Relaxed structures: amorphous SiO2/HfO2 with an oxide layer of 75% Ba and 25% Tl

Each slab has the added oxide between SiO2 below and HfO2 above. Learned potentials melted, quenched and relaxed it. DFT then relaxed only its middle, for up to 12 steps.

A slab (Ba6Hf24O103Si24Tl2), relaxed in r2SCAN:
159
Lattice="10.5 0 0 0 10.5 0 0 0 30" pbc="T T F"
O 7.487 4.775 5.436
O 4.785 4.361 5.545
O 6.222 2.207 5.708
O 2.153 3.563 5.905
O 9.976 4.324 5.869
O 9.567 6.902 5.901
Si 6.265 3.812 5.994
O 1.538 8.068 6.121
O 0.274 1.742 6.195
Si 8.825 5.439 6.199
O 9.984 9.557 6.29
O 6.051 10.086 6.268
O 8.296 1.01 6.362
Si 0.625 3.317 6.439
Si 3.409 4.463 6.428
O 2.889 5.972 6.45
O 4.306 8.141 6.525
Si 10.488 8.053 6.639
Si 6.728 1.001 6.692
Si 9.77 0.587 6.782
Si 2.859 7.511 6.89
Si 5.507 8.925 7.271
O 6.395 3.799 7.615
O 8.242 5.737 7.685
O 6.797 7.999 7.709
O 0.604 3.731 7.994
O 3.838 4.085 7.962
O 6.477 1.127 8.32
O 0.049 7.833 8.291
O 9.853 0.628 8.389
Si 7.15 6.618 8.502
O 2.609 7.785 8.473
Si 5.287 4.387 8.624
O 4.895 9.647 8.59
O 5.663 5.964 8.69
Si 1.235 8.108 9.316
Si 5.996 0.045 9.434
O 1.424 1.845 9.537
Si 0.67 3.306 9.525
Si 0.409 0.572 9.652
O 1.248 9.68 9.742
O 7.186 9.591 9.935
O 9.638 3.036 10.036
O 7.618 7.021 9.982
O 5.39 3.789 10.098
O 1.394 4.459 10.377
O 1.303 7.111 10.571
O 5.372 0.722 10.759
Si 7.836 8.397 10.858
O 10.216 0.835 11.124
O 9.342 8.642 11.182
Ba 4.009 7.113 11.282
O 7.788 1.492 11.414
Si 9.248 2.153 11.361
Si 0.97 5.691 11.399
Si 5.92 4.096 11.617
O 7.507 4.461 11.6
O 9.876 5.603 11.603
Si 6.3 1.254 12.011
O 6.879 8.255 12.204
O 5.13 5.255 12.331
O 5.759 2.7 12.451
Si 8.853 4.711 12.501
O 9.504 3.165 12.605
O 1.889 5.71 12.677
Tl 0.271 9.387 12.725
O 4.458 8.726 13.104
O 6.256 0.167 13.213
Si 6.004 9.025 13.374
O 8.614 5.359 13.925
Ba 3.107 0.18 14.337
O 0.793 1.529 14.263
O 3.731 2.568 14.431
Ba 6.147 5.078 14.74
Ba 1.548 3.923 14.757
O 9.229 10.319 14.838
O 6.44 8.52 14.874
Si 10.483 0.697 15.365
Ba 9.192 7.682 15.447
Tl 2.242 7.58 15.476
O 6.181 2.792 15.625
Si 4.591 2.588 15.793
O 1.068 10.207 16.141
O 4.319 6.343 16.384
O 3.952 9.112 16.449
O 4.422 1.142 16.538
O 3.884 3.797 16.616
O 0.488 6.155 16.596
Ba 7.455 0.881 16.749
O 10.072 1.569 16.727
Hf 5.49 7.92 16.664
O 7.256 6.625 16.788
Hf 3.911 0 18.098
Hf 0.567 0.325 18.112
Hf 3.951 5.163 18.071
O 5.884 9.384 18.088
O 9.402 9.61 18.095
O 1.986 4.143 18.185
O 5.848 4.265 18.285
O 2.097 9.367 18.282
O 9.158 4.728 18.398
Hf 0.604 5.619 18.43
Hf 7.305 5.661 18.544
O 2.399 1.346 18.581
O 5.357 6.797 18.746
O 2.548 6.53 18.89
O 7.639 2.126 19.189
O 4.941 1.289 19.315
O 0.14 1.913 19.477
O 0.158 7.245 19.553
Hf 2.028 2.939 19.749
O 7.719 7.26 19.656
Hf 5.843 2.893 19.811
Hf 9.152 3.213 19.813
Hf 2.039 8.226 19.831
Hf 5.92 8.432 19.845
Hf 9.201 8.682 19.812
O 3.906 4.014 20.098
O 3.971 9.202 20.156
O 0.501 4.339 20.323
O 0.487 9.681 20.325
O 7.431 4.428 20.375
O 7.463 9.675 20.378
O 2.212 3.136 21.954
O 5.715 3.133 21.952
O 9.21 3.135 21.951
O 2.217 8.386 21.958
O 5.71 8.384 21.952
O 9.211 8.384 21.954
O 9.212 0.411 22.148
O 2.213 5.664 22.148
O 5.713 5.662 22.146
O 9.213 5.663 22.149
O 2.212 0.414 22.15
O 5.71 0.412 22.151
Hf 3.962 4.55 22.435
Hf 7.462 4.55 22.435
Hf 0.462 4.551 22.436
Hf 0.462 9.801 22.439
Hf 3.961 9.799 22.44
Hf 7.46 9.8 22.436
Hf 2.212 1.887 23.538
Hf 5.712 1.887 23.539
Hf 9.211 1.887 23.536
Hf 2.214 7.135 23.541
Hf 5.713 7.136 23.537
Hf 9.213 7.136 23.54
O 0.459 3.183 23.91
O 3.963 3.182 23.91
O 7.462 3.184 23.913
O 0.461 8.432 23.914
O 3.965 8.431 23.916
O 7.459 8.433 23.911
O 0.461 0.742 23.963
O 3.96 0.74 23.965
O 7.462 0.741 23.961
O 0.463 5.99 23.963
O 3.964 5.989 23.961
O 7.463 5.991 23.96

A slab (Ba6Hf24O103Si24Tl2), relaxed in r2SCAN:
159
Lattice="10.5 0 0 0 10.5 0 0 0 30" pbc="T T F"
O 8.751 1.072 5.447
O 0.899 1.515 5.564
O 9.747 3.645 5.655
O 7.981 8.925 5.725
O 6.188 0.344 5.925
O 9.071 6.394 5.931
O 3.649 1.097 5.979
Si 9.928 2.061 6.035
Si 7.746 10.481 6.165
O 7.373 4.471 6.304
Si 8.949 4.845 6.436
Si 2.13 1.106 6.563
Si 8.864 7.868 6.606
O 10.311 8.581 6.685
Si 5.07 1.144 6.777
O 5.533 2.681 6.944
O 1.906 10.106 7.139
Si 6.373 3.944 7.454
O 9.815 1.931 7.664
O 2.064 2.247 7.696
O 8.029 0.079 7.77
O 5.334 5.141 7.795
Si 0.784 9.171 7.822
O 9.45 4.824 7.993
O 8.181 7.773 8.091
O 4.922 0.519 8.277
O 1.421 7.861 8.508
Si 9.256 0.728 8.603
O 7.304 3.575 8.748
O 10.433 10.126 8.835
O 3.167 4.187 8.944
Si 4.35 5.271 9.064
O 3.718 6.763 9.143
Si 2.384 2.801 9.159
Si 8.473 4.597 9.272
O 7.675 5.916 9.748
Si 2.173 7.119 9.702
Si 8.148 7.461 9.651
Si 4.56 0.632 9.843
O 3.442 1.83 9.928
O 8.994 1.21 10.128
O 1.154 3.12 10.111
O 1.269 5.798 10.13
O 9.549 7.693 10.449
O 7.01 8.349 10.377
O 9.441 4.287 10.516
O 4.895 5.081 10.612
O 4.006 9.811 10.587
O 5.875 1.032 10.693
Si 0.548 4.49 10.767
O 2.035 8.294 10.793
Si 2.695 9.56 11.584
Si 9.274 0.904 11.721
O 1.967 0.409 11.839
Si 6.764 8.157 11.975
Si 9.712 8.251 11.993
O 9.764 9.875 11.965
Si 4.566 5.796 12.079
O 3.038 6.384 12.206
O 5.72 6.961 12.25
Si 6.248 0.658 12.252
O 7.812 1.086 12.424
O 0.774 4.363 12.353
O 10.136 2.029 12.482
O 6.174 9.547 12.539
Ba 3.11 2.499 12.628
O 8.234 7.84 12.652
O 0.468 7.571 12.766
O 2.883 8.804 13.077
O 4.718 4.697 13.214
Si 2.087 7.348 13.215
O 5.391 1.521 13.252
Si 0.122 3.269 13.474
Ba 7.069 3.645 13.452
O 9.433 3.97 14.272
O 1.352 2.906 14.428
O 2.113 6.803 14.714
Tl 5.291 8.462 14.978
O 6.32 4.21 15.782
Ba 3.875 5.137 15.789
Ba 0.371 5.036 16.215
O 5.116 10.443 16.247
Ba 2.722 10.226 16.339
Tl 7.593 10.103 16.413
O 8.791 6.583 16.881
O 5.624 6.745 16.933
Hf 7.184 5.475 17.026
O 2.739 3.353 17.393
Ba 5.375 2.212 17.645
O 7.615 3.834 18.29
O 3.243 0.926 18.508
O 7.501 0.981 18.499
O 0.033 3.601 18.528
O 3.546 8.725 18.456
O 7.18 8.725 18.47
O 0.26 8.764 18.54
O 0.122 1.078 18.579
O 3.529 6.2 18.633
O 0.349 6.266 18.634
Hf 1.789 2.38 18.821
O 7.116 6.283 18.937
Hf 5.337 7.549 18.853
Hf 8.991 7.567 18.856
Hf 8.952 2.344 19.036
Hf 1.918 7.611 19.128
O 5.325 3.871 19.857
Hf 0.176 10.204 20.133
Hf 7.119 10.205 20.077
Hf 3.689 10.293 20.127
O 2.01 3.832 20.206
Hf 7.1 4.771 20.217
Hf 0.155 4.943 20.16
Hf 3.703 4.975 20.211
O 5.38 9.052 20.218
O 8.917 9.086 20.272
O 8.883 3.755 20.522
O 9.048 6.342 20.538
O 1.933 9.083 20.474
O 5.401 1.001 20.557
O 1.854 1.121 20.624
O 8.94 1.089 20.64
O 5.302 6.356 20.624
O 1.891 6.329 20.688
O 0.158 5.184 22.278
O 3.65 5.177 22.275
O 7.151 5.178 22.273
O 0.151 10.434 22.273
O 3.652 10.429 22.271
O 7.156 10.427 22.271
O 0.153 2.462 22.464
O 3.653 2.455 22.468
O 7.155 2.454 22.467
O 0.155 7.71 22.467
O 3.653 7.704 22.47
O 7.155 7.704 22.468
Hf 1.901 1.343 22.753
Hf 5.403 1.341 22.755
Hf 8.905 1.342 22.756
Hf 1.903 6.591 22.762
Hf 5.403 6.591 22.758
Hf 8.905 6.593 22.757
Hf 0.154 3.928 23.859
Hf 3.653 3.926 23.858
Hf 7.154 3.926 23.857
Hf 0.154 9.18 23.857
Hf 3.654 9.177 23.855
Hf 7.155 9.177 23.856
O 1.904 5.221 24.238
O 5.402 5.219 24.231
O 8.901 5.22 24.229
O 1.902 10.472 24.226
O 5.403 10.47 24.227
O 8.902 10.47 24.232
O 1.902 2.778 24.282
O 5.404 2.778 24.281
O 8.905 2.779 24.284
O 1.904 8.031 24.285
O 5.404 8.029 24.282
O 8.905 8.029 24.284

A slab (Ba6Hf24O103Si24Tl2), relaxed in r2SCAN:
159
Lattice="10.5 0 0 0 10.5 0 0 0 30" pbc="T T F"
O 8.5 3.417 5.073
O 6.526 1.433 5.591
Si 7.221 2.867 5.992
O 3.839 0.305 6.16
O 5.876 3.805 6.205
Si 9.366 3.855 6.462
Si 5.399 0.698 6.557
O 9.153 5.465 6.614
O 0.466 3.497 6.682
O 6.089 9.77 6.825
O 1.533 9.385 7.012
Si 2.679 0.043 7.308
O 8.234 2.994 7.344
O 3.312 3.668 7.305
O 7.688 7.738 7.403
O 1.906 1.447 7.54
Si 4.943 3.433 7.516
Si 1.785 3.06 7.607
O 5.182 1.82 7.747
Si 8.811 6.591 7.735
O 10.291 7.312 7.927
Si 6.584 8.789 7.992
Si 1.046 8.331 8.191
O 2.461 7.602 8.634
O 5.242 8.067 8.615
O 5.672 4.279 8.695
O 3.459 9.999 8.654
O 8.081 5.749 8.933
O 7.314 9.8 9.041
O 1.367 3.552 9.103
Si 3.756 8.474 9.186
O 0.505 9.265 9.405
Si 6.8 5.045 9.634
O 7.682 1.476 10.289
O 8.589 8.024 10.541
Si 7.521 10.398 10.547
Si 1.06 3.18 10.639
O 7.315 3.921 10.639
O 6.497 6.3 10.66
Si 10.022 8.788 10.657
O 5.141 2.262 10.823
O 3.655 8.529 10.773
O 0.828 1.585 10.864
Si 6.674 2.507 11.065
O 10.181 3.888 11.079
O 9.365 10.268 11.099
Si 7.75 6.936 11.506
O 6.511 9.986 11.646
O 2.217 3.679 11.683
O 2.414 6.318 11.732
O 9.017 6.006 11.819
Si 10.404 0.822 11.947
O 0.381 8.191 11.864
Si 3.349 7.607 12.063
Si 9.737 4.719 12.397
Ba 4.323 0.889 12.589
Si 2.151 5.003 12.648
O 4.716 7.081 12.604
O 6.958 2.325 12.679
O 9.515 1.736 12.846
O 0.864 10.446 12.896
O 7.206 7.35 12.973
O 2.655 8.63 13.135
O 0.61 5.117 13.211
Si 1.015 8.834 13.266
O 8.8 4.045 13.53
Si 8.277 2.49 13.605
Si 5.825 6.889 13.753
O 3.123 4.947 13.916
O 5.808 5.271 14.031
O 4.623 2.816 14.619
O 0.498 8.245 14.618
Si 4.546 4.449 14.742
O 5.462 7.805 14.99
O 8.076 1.941 15.054
Ba 6.494 10.191 15.586
Ba 10.083 5.936 15.92
O 4.472 4.896 16.314
Tl 10.149 0.829 16.378
Ba 3.331 7.651 16.734
Ba 2.632 2.881 16.834
Ba 6.586 3.112 16.813
Tl 7.222 7.301 17.016
O 4.58 10.224 17.087
O 1.403 5.105 17.19
O 8.078 5.084 17.234
O 8.297 10.445 17.17
O 6.433 1.262 18.832
O 2.815 1.207 18.898
O 10.123 1.199 18.942
O 9.976 6.443 18.866
O 6.242 6.506 18.926
O 3.111 6.446 18.981
O 2.834 9.13 18.991
O 6.498 9.197 19.025
O 3.088 3.905 19.079
O 9.987 3.921 19.072
O 10.052 9.2 19.075
Hf 4.717 10.454 19.08
O 6.413 3.975 19.177
Hf 1.212 5.224 19.215
Hf 8.233 10.447 19.195
Hf 8.305 5.149 19.277
Hf 1.22 10.47 19.522
Hf 4.711 5.241 19.556
Hf 9.949 7.785 20.515
Hf 2.967 2.523 20.585
Hf 6.458 2.492 20.563
Hf 9.986 2.555 20.56
O 8.181 6.67 20.65
Hf 2.976 7.814 20.572
Hf 6.448 7.859 20.56
O 4.693 1.4 20.652
O 8.227 1.407 20.658
O 1.222 6.691 20.683
O 1.23 1.377 20.936
O 4.69 9.184 20.898
O 1.249 3.927 20.952
O 8.248 3.906 21.001
O 4.721 6.641 20.97
O 8.22 9.175 20.97
O 4.701 3.9 21.083
O 1.245 9.172 21.065
O 2.971 2.771 22.689
O 6.467 2.774 22.691
O 9.973 2.778 22.687
O 2.972 8.022 22.68
O 6.472 8.026 22.684
O 9.972 8.028 22.688
O 2.973 0.049 22.882
O 6.474 0.053 22.877
O 9.973 0.054 22.874
O 2.971 5.296 22.876
O 6.473 5.301 22.878
O 9.97 5.305 22.885
Hf 1.219 4.186 23.171
Hf 4.722 4.182 23.17
Hf 8.223 4.188 23.172
Hf 1.222 9.436 23.166
Hf 4.723 9.436 23.166
Hf 8.223 9.437 23.166
Hf 2.972 1.52 24.273
Hf 6.473 1.519 24.272
Hf 9.974 1.521 24.268
Hf 2.973 6.77 24.263
Hf 6.473 6.772 24.267
Hf 9.973 6.775 24.273
O 1.218 2.813 24.645
O 4.718 2.815 24.649
O 8.224 2.813 24.642
O 1.224 8.065 24.639
O 4.721 8.064 24.638
O 8.222 8.067 24.64
O 1.221 0.371 24.695
O 4.725 0.373 24.694
O 8.223 0.371 24.695
O 1.224 5.624 24.696
O 4.722 5.623 24.69
O 8.22 5.625 24.701

A slab (Ba6Hf24O103Si24Tl2), relaxed in r2SCAN:
159
Lattice="10.5 0 0 0 10.5 0 0 0 29" pbc="T T F"
O 1.021 2.878 5.089
O 8.848 3.365 5.069
O 9.662 0.844 5.219
O 8.934 8.699 5.216
O 3.728 3.622 5.254
O 1.872 5.429 5.276
O 8.555 5.945 5.298
O 5.6 1.878 5.557
Si 10.038 2.383 5.609
O 6.349 4.383 5.55
Si 2.183 3.877 5.684
Si 7.954 4.515 5.815
O 3.03 7.819 5.903
Si 5.149 3.364 6.002
Si 9.135 7.288 6.018
Si 8.817 10.15 5.951
O 4.617 9.996 6.071
O 7.244 10.468 6.068
Si 1.817 6.752 6.231
O 0.26 7.228 6.195
Si 5.798 0.552 6.447
Si 4.233 8.568 6.738
O 5.679 7.827 6.933
O 10.024 2.492 7.236
O 2.139 3.711 7.305
O 8.171 4.303 7.43
O 8.223 7.359 7.376
O 9.385 9.998 7.452
O 4.959 3.397 7.63
O 2.187 6.271 7.742
O 5.723 0.973 8.029
Si 6.803 7.678 8.102
Si 9.48 3.697 8.178
O 1.15 9.013 8.249
O 0.044 4.913 8.281
Si 1.66 4.864 8.337
O 3.749 8.803 8.252
Si 10.202 9.527 8.733
Si 5.316 2.379 8.831
O 6.895 9.129 8.8
O 6.321 6.601 9.182
Si 2.467 9.044 9.166
O 10.424 0.48 9.486
O 9.085 2.804 9.505
O 3.926 2.156 9.583
O 9.589 8.528 9.8
O 2.087 4.72 9.903
O 2.552 10.468 9.884
O 6.259 3.107 9.97
Si 9.304 1.328 10.225
Si 6.953 9.633 10.316
O 2.391 7.961 10.383
O 7.99 0.374 10.484
Si 2.928 1.37 10.519
O 5.527 10.296 10.735
O 1.645 2.309 10.757
Si 6.203 6.799 10.779
Si 1.561 3.888 11.213
O 6.998 8.195 11.213
O 4.655 6.795 11.26
Si 6.5 3.835 11.447
O 6.846 5.462 11.385
O 10.459 4.273 11.466
O 9.808 1.68 11.744
Si 3.323 7.631 11.685
O 3.569 1.035 11.993
O 7.953 3.355 12.034
Ba 10.234 7.765 12.04
Si 4.755 10.387 12.162
Si 9.525 3.201 12.284
O 3.902 9.006 12.337
O 5.479 3.52 12.608
O 2.234 3.948 12.639
O 2.404 6.899 12.758
O 5.708 0.179 13.378
Ba 1.488 1.471 13.845
O 0.117 9.71 13.796
O 9.816 3.146 13.855
Ba 3.866 4.879 14.142
Ba 7.244 2.002 14.313
Tl 2.481 8.516 14.738
O 9.457 7.356 15.005
Ba 0.159 5.014 15.432
Hf 9.796 9.23 15.507
O 2.33 3.243 15.721
O 8.07 10.243 15.707
Tl 4.872 10.295 15.686
O 2.248 6.474 15.926
O 6.999 3.91 16.138
Ba 7.382 6.68 16.532
O 1.008 9.861 16.564
O 6.104 8.822 17.337
O 6.391 1.418 17.519
O 9 8.68 17.546
O 3.725 1.381 17.627
O 8.954 1.524 17.633
Hf 2.67 3.208 17.63
O 8.974 4.868 17.631
O 3.937 4.951 17.599
Hf 7.682 3.156 17.775
Hf 2.526 6.536 17.844
O 3.329 8.508 17.843
Hf 7.559 10.237 17.765
Hf 2.288 10.376 18.047
O 1.334 4.67 18.196
O 1.29 1.828 18.273
O 0.736 7.034 18.641
O 6.057 6.666 18.938
Hf 5.032 8.488 19.093
Hf 10.134 1.373 19.236
Hf 5.084 1.485 19.186
O 6.216 3.299 19.245
Hf 10.116 5.177 19.19
Hf 10.001 8.482 19.239
Hf 5.02 5.024 19.312
O 0.837 10.052 19.366
O 6.166 10.207 19.42
O 9.224 3.255 19.645
O 8.802 10.273 19.635
O 3.67 3.195 19.66
O 3.609 6.66 19.708
O 8.945 6.763 19.749
O 3.677 10.357 19.686
O 10.08 1.504 21.336
O 10.08 4.999 21.34
O 10.081 8.504 21.338
O 4.833 1.506 21.355
O 4.831 5.005 21.355
O 4.833 8.501 21.354
O 2.305 1.503 21.543
O 7.552 1.5 21.539
O 2.306 4.999 21.545
O 7.551 5.001 21.533
O 2.307 8.504 21.544
O 7.552 8.5 21.53
Hf 3.423 3.25 21.841
Hf 8.669 3.251 21.818
Hf 3.424 6.752 21.838
Hf 8.671 6.75 21.817
Hf 3.421 10.253 21.837
Hf 8.669 10.25 21.817
Hf 0.828 1.5 22.926
Hf 6.088 1.499 22.937
Hf 0.832 4.998 22.928
Hf 6.088 5 22.934
Hf 0.832 8.501 22.925
Hf 6.089 8.498 22.933
O 10.038 3.25 23.293
O 4.793 3.254 23.314
O 4.792 6.752 23.314
O 7.237 6.75 23.349
O 10.039 6.751 23.292
O 4.792 10.253 23.309
O 10.036 10.256 23.291
O 1.98 3.248 23.362
O 7.236 3.251 23.351
O 1.978 6.751 23.354
O 7.236 10.245 23.351
O 1.977 10.251 23.358

A slab (Ba6Hf24O103Si24Tl2), relaxed in r2SCAN:
159
Lattice="10.5 0 0 0 10.5 0 0 0 30" pbc="T T F"
O 0.058 4.29 5.339
O 0.013 8.662 5.331
O 9.067 2.102 5.447
O 8.322 10.027 5.409
O 1.52 6.485 5.581
O 8.272 7.332 5.604
O 6.614 1.457 5.728
O 2.605 4.09 5.704
O 2.578 8.879 5.67
O 8.034 4.657 5.801
Si 9.26 3.594 6.008
Si 9.034 8.709 5.98
Si 8.101 0.973 6.083
Si 1.323 4.971 6.078
Si 1.286 8.006 6.059
O 4.821 10.1 6.094
O 4.25 2.17 6.188
O 4.728 7.453 6.225
O 4.949 4.838 6.526
Si 3.943 8.838 6.521
Si 5.319 1.043 6.584
Si 3.852 3.66 6.616
Si 8.076 6.075 6.608
Si 5.199 6.271 7.23
O 6.773 6.34 7.492
O 9.481 3.463 7.625
O 9.126 8.83 7.605
O 8.233 0.871 7.706
O 1.112 4.947 7.706
O 9.29 6.03 7.689
O 1.049 8.034 7.671
O 3.565 8.89 8.1
O 5.707 0.946 8.174
O 3.523 3.583 8.176
Si 10.117 4.784 8.329
Si 10.39 8.672 8.607
O 4.507 6.543 8.678
Si 7.152 0.854 8.925
O 1.491 1.993 8.953
O 0.352 10.103 9.246
Si 3.88 7.867 9.322
Si 2.691 3.05 9.449
O 7.403 2.19 9.843
O 9.957 7.748 9.848
O 9.899 4.752 9.895
Si 0.777 0.965 10.003
O 7.342 10.107 9.955
O 2.509 7.721 10.175
O 2.089 4.266 10.341
O 5.078 8.151 10.38
O 3.717 2.32 10.481
O 9.936 1.7 10.574
O 4.172 10.404 10.813
Si 8.479 2.134 11.059
O 1.753 0.769 11.285
Si 9.792 7.791 11.448
Si 9.557 4.848 11.456
Si 3.36 1.111 11.57
Si 4.729 9.134 11.612
Si 7.539 9.972 11.58
O 8.488 3.621 11.762
Si 2.312 7.587 11.796
O 9.095 6.354 11.854
O 8.757 8.955 11.918
Si 1.992 4.537 11.971
O 7.916 0.993 12.097
O 0.755 8.013 12.119
O 2.499 6.058 12.209
O 0.367 4.513 12.308
O 6.185 9.443 12.322
Ba 5.422 3.64 12.55
O 3.497 8.488 12.486
O 2.698 3.488 12.879
O 3.966 1.196 13.023
O 5.569 5.827 13.552
Ba 10.197 2.983 14.553
O 8.395 4.651 15.029
O 5.334 3.531 15.125
Ba 7.719 7.157 15.142
Tl 5.403 10.358 15.066
Hf 4.726 5.714 15.283
O 2.904 5.142 15.403
O 7.973 1.88 15.472
Ba 3.002 2.608 15.526
O 4.811 7.718 15.605
O 0.239 0.671 15.9
Hf 7.105 3.64 16.044
O 8.252 9.293 16.248
Tl 0.892 6.102 16.378
O 3.024 10.031 16.456
Hf 8.791 0.561 16.698
O 0.713 3.581 16.73
O 6.189 5.48 16.796
Hf 3.938 8.404 17.28
Hf 1.352 0.128 17.425
O 7.334 3.392 18
O 2.797 6.893 18.011
O 0.516 8.931 18.03
O 2.257 1.771 18.159
O 7.555 0.706 18.29
O 5.595 8.626 18.277
O 10.006 1.397 18.365
Hf 0.776 3.128 18.626
O 4.366 4.154 18.657
Hf 6.214 5.069 18.843
O 0.896 5.229 18.941
O 7.954 6.118 19.102
O 3.256 9.297 19.095
Ba 8.265 8.823 19.279
Hf 8.176 2.108 19.536
Hf 3.034 5.441 19.471
O 4.984 6.503 19.739
Hf 1.443 8.363 19.705
Ba 4.207 1.739 19.804
O 9.571 3.538 19.76
Hf 9.552 5.577 20.142
Hf 4.827 8.635 20.213
O 6.7 3.533 20.381
O 2.201 3.59 20.389
O 10.333 7.352 20.381
O 1.157 10.119 20.428
O 5.965 10.252 20.455
O 2.432 6.811 20.849
O 8.177 1.185 21.402
O 3.433 9.317 21.723
O 0.338 1.622 21.829
O 0.086 4.897 21.883
O 8.298 5.905 21.944
O 8.47 8.735 22
O 4.881 5.119 22.06
O 5.785 8.493 22.141
Hf 1.389 3.288 22.306
Hf 6.373 3.6 22.327
Hf 1.674 10.442 22.341
Hf 6.815 10.339 22.409
O 5.678 1.678 22.482
Hf 1.28 6.549 22.563
O 0.822 8.518 22.678
O 2.701 1.838 22.833
Hf 6.952 7.022 23.089
Hf 9.372 1.523 23.252
O 2.317 4.744 23.312
O 8.006 3.019 23.373
Hf 9.161 4.831 23.469
Hf 4.16 8.658 23.544
Hf 9.545 8.802 23.71
O 6.883 5.095 23.775
O 2.864 7.072 23.77
O 0.193 0.074 23.862
Hf 4.287 1.429 23.915
O 10.468 3.212 23.894
Hf 4.171 5.332 23.875
O 8.195 10.48 23.917
O 10.244 6.491 23.955
O 5.479 10.239 24.035
O 2.965 10.221 24.074
O 5.249 7.045 24.308
O 4.618 3.379 24.389
O 8.011 7.78 24.482

A slab (Ba6Hf24O103Si24Tl2), relaxed in r2SCAN:
159
Lattice="10.5 0 0 0 10.5 0 0 0 29" pbc="T T F"
O 4.976 3.59 5.081
O 7.311 4.863 5.132
O 5.118 6.359 5.141
O 6.064 8.851 5.193
O 5.819 0.955 5.282
O 8.28 0.032 5.413
O 8.697 2.614 5.387
O 0.345 1.408 5.459
O 3.318 1.573 5.559
Si 5.746 4.946 5.597
Si 4.845 2.131 5.832
O 3.46 8.271 5.796
Si 6.719 10.214 5.817
Si 8.514 4.124 5.944
O 9.864 5.05 5.89
Si 5.002 7.804 5.87
Si 9.296 1.217 5.963
Si 1.825 1.175 6.137
O 1.703 10.051 6.142
O 1.164 7.209 6.348
Si 2.095 8.552 6.622
Si 0.31 5.913 6.922
O 5.679 4.941 7.23
O 5.481 2.404 7.343
O 1.847 2.175 7.425
O 7.958 3.794 7.441
O 5.318 7.782 7.47
O 6.62 9.999 7.455
O 9.252 0.925 7.592
O 1.253 4.799 7.654
Si 6.4 3.652 7.914
O 9.771 6.56 7.947
O 2.117 8.838 8.221
Si 1.799 3.466 8.403
Si 5.643 9.071 8.404
O 8.858 8.914 8.621
O 4.357 10.012 8.722
Si 8.873 0.055 8.95
O 3.178 3.828 9.165
Si 9.655 7.587 9.205
Si 2.883 9.729 9.322
O 0.73 2.883 9.524
O 6.614 3.55 9.454
O 10.194 0.34 9.845
O 2.259 0.656 9.816
O 6.085 8.415 9.813
O 7.606 0.519 9.91
O 0.635 7.635 9.882
Si 0.83 1.391 10.273
O 2.665 6.025 10.406
O 8.79 7.002 10.449
O 2.858 8.769 10.622
Si 3.379 4.56 10.651
Si 1.964 7.425 10.821
Si 6.183 3.658 10.974
O 4.952 4.688 11.002
Si 6.847 0.754 11.398
O 5.868 2.12 11.402
Si 5.789 8.513 11.448
O 5.601 10.17 11.595
O 0.812 1.709 11.822
O 2.694 3.713 11.796
O 7.433 4.233 11.779
Ba 0.297 4.485 11.781
Si 8.645 7.516 11.998
O 4.727 7.697 12.244
O 7.252 8.271 12.174
O 1.455 7.213 12.339
Ba 3.299 1.052 12.529
O 9.768 8.565 12.518
O 7.773 0.728 12.666
O 8.762 6.163 12.882
Si 7.951 4.702 13.251
Si 0.709 8.34 13.338
O 1.557 9.704 13.398
O 9.22 3.789 13.651
Ba 9.915 1.188 13.906
Tl 4.655 5.997 14.286
O 6.911 5.022 14.377
O 0.449 7.684 14.764
Ba 6.681 9.579 14.983
Ba 9.337 5.823 15.705
Tl 2.344 2.728 15.77
O 5.439 7.684 15.927
Ba 2.565 9.017 15.936
O 4.936 0.475 16.005
O 0.555 0.579 16.102
O 0.545 4.05 16.438
O 1.878 6.859 17.75
O 6.725 9.528 17.675
O 6.941 5.676 17.765
Hf 5.338 0.628 17.912
Hf 10.461 0.553 17.935
O 9.255 2.285 17.935
O 6.55 2.381 17.912
O 4.033 2.623 17.868
Hf 5.555 7.571 17.888
O 9.409 9.214 17.928
O 4.366 5.843 17.972
O 4.19 9.22 18.003
O 9.774 5.889 18.225
Hf 0.134 3.825 18.323
Hf 5.575 4.157 18.334
O 1.41 9.624 18.424
O 1.268 1.989 18.611
Hf 0.311 7.757 18.626
O 1.768 4.338 19.389
Hf 2.886 6.04 19.389
O 6.946 7.604 19.448
Hf 7.953 9.402 19.432
Hf 7.929 2.266 19.514
Hf 2.94 2.571 19.525
Hf 8.117 5.85 19.486
Hf 2.984 9.228 19.599
O 6.766 0.571 19.684
O 3.862 0.66 19.805
O 6.899 4.119 19.811
O 9.363 0.571 19.92
O 9.376 4.035 19.98
O 4.236 4.165 19.979
O 4.228 7.6 19.955
O 1.642 7.627 20.111
O 9.361 7.644 20.054
O 2.983 2.376 21.646
O 8.234 2.372 21.645
O 2.985 5.869 21.64
O 8.233 5.874 21.64
O 2.983 9.385 21.638
O 8.231 9.384 21.637
O 0.258 2.374 21.844
O 5.509 2.371 21.834
O 0.256 5.871 21.837
O 5.507 5.867 21.841
O 0.256 9.376 21.834
O 5.505 9.371 21.838
Hf 4.39 0.621 22.126
Hf 9.64 0.624 22.129
Hf 4.39 4.118 22.131
Hf 9.642 4.121 22.132
Hf 4.396 7.62 22.128
Hf 9.643 7.624 22.124
Hf 1.727 2.373 23.232
Hf 6.973 2.369 23.227
Hf 1.728 5.871 23.223
Hf 6.978 5.868 23.226
Hf 1.727 9.376 23.221
Hf 6.978 9.373 23.223
O 3.016 0.624 23.6
O 8.265 0.621 23.601
O 3.018 4.123 23.604
O 8.266 4.123 23.6
O 0.581 7.624 23.646
O 3.02 7.625 23.593
O 8.27 7.625 23.593
O 0.574 0.621 23.655
O 5.823 0.621 23.652
O 0.577 4.125 23.658
O 5.826 4.117 23.656
O 5.831 7.619 23.652
